Relaxed structures: K0.5Na0.5NbO3/SrSnO3 on NdScO3(001)

Each layer is strained to the substrate's lattice, and an alloy is one ordered cell. In a superlattice, the layers' middles were held while the interfaces relaxed.

A superlattice of the two layers (K5Na6Nb11O72Sn13Sr13), relaxed in r2SCAN:
120
Lattice="5.683 0 0 0 5.683 0 0 0 48.1938" pbc="T T T"
Nb 5.669 0.016 0.018
O 4.261 1.354 0.041
Sn 2.851 2.859 0.01
O 4.387 4.213 0.098
O 0.116 0.028 1.969
K 2.884 0 1.975
O 2.617 2.837 2.028
Na 0.147 2.875 2.112
O 4.239 1.435 3.907
Nb 2.991 2.847 3.936
O 4.252 4.248 3.894
Nb 0.151 0.013 3.977
O 1.36 1.441 4.038
O 1.372 4.273 4.018
K 2.886 0.003 5.947
O 2.823 2.85 5.931
O 5.632 5.679 5.944
Na 0.167 2.855 5.988
Nb 0 0 7.911
O 1.409 1.433 7.911
O 4.275 1.433 7.911
Nb 2.841 2.841 7.911
O 1.408 4.25 7.911
O 4.274 4.25 7.911
O 0 0 9.889
K 2.841 0 9.889
Na 0.001 2.842 9.889
O 2.842 2.842 9.889
Nb 0 0 11.866
O 1.409 1.433 11.866
O 4.275 1.433 11.866
Nb 2.841 2.841 11.866
O 1.408 4.25 11.866
O 4.274 4.25 11.866
O 0 0 13.844
K 2.842 0 13.844
O 2.841 2.841 13.844
Na 5.682 2.841 13.844
Nb 0.152 0.009 15.822
O 1.368 1.44 15.764
O 4.236 1.43 15.841
Nb 2.987 2.835 15.83
O 1.377 4.263 15.812
O 4.251 4.235 15.872
Na 0.228 2.865 17.743
O 0.07 0.069 17.81
O 2.658 2.796 17.792
K 2.919 5.665 17.766
O 4.403 4.104 19.556
O 4.129 1.28 19.73
Nb 0.149 0.021 19.795
Nb 3.043 2.848 19.763
O 1.548 4.384 19.879
O 1.325 1.485 19.973
O 3.105 2.901 21.698
O 5.417 5.528 21.691
Sr 2.876 0.092 21.816
Na 0.098 2.985 21.825
O 1.214 1.624 23.434
O 1.666 4.504 23.586
Sn 2.828 2.84 23.767
Sn 0.016 5.675 23.763
O 4.037 1.195 23.94
O 4.44 4.085 24.058
O 0.343 0.11 25.803
Sr 5.656 2.702 25.779
O 2.492 2.856 25.805
Sr 2.877 5.535 25.797
O 4.052 1.211 27.585
O 4.474 4.054 27.557
Sn 0 0.005 27.843
Sn 2.844 2.839 27.844
O 1.215 1.627 28.134
O 1.633 4.471 28.094
Sr 2.81 0.151 29.878
O 3.203 2.782 29.885
Sr 0.03 2.994 29.882
O 5.324 5.605 29.884
O 1.216 1.624 31.647
O 1.626 4.466 31.647
Sn 0 0 31.924
Sn 2.841 2.841 31.924
O 4.057 1.217 32.2
O 4.467 4.059 32.2
O 0.365 0.07 33.958
Sr 5.653 2.689 33.958
O 2.477 2.912 33.958
Sr 2.871 5.53 33.958
O 4.057 1.217 35.715
O 4.467 4.059 35.715
Sn 0 0 35.991
Sn 2.841 2.841 35.991
O 1.216 1.624 36.268
O 1.626 4.466 36.268
Sr 2.812 0.153 38.025
O 3.206 2.771 38.025
Sr 0.03 2.994 38.025
O 5.318 5.613 38.025
O 1.213 1.625 39.787
O 1.629 4.466 39.792
Sn 2.843 2.838 40.06
Sn 5.681 5.681 40.059
O 4.054 1.211 40.337
O 4.471 4.053 40.339
O 0.35 0.067 42.095
Sr 5.656 2.686 42.103
O 2.491 2.897 42.097
Sr 2.87 5.526 42.102
O 4.037 1.185 43.907
O 4.484 4.032 43.893
Sn 2.833 2.83 44.133
Sn 0.008 5.669 44.129
O 1.193 1.634 44.396
O 1.649 4.481 44.378
Sr 2.838 0.09 46.184
O 3.144 2.813 46.163
Sr 0.007 2.928 46.216
O 5.417 5.628 46.182
O 1.363 1.441 47.946
O 1.468 4.358 47.951
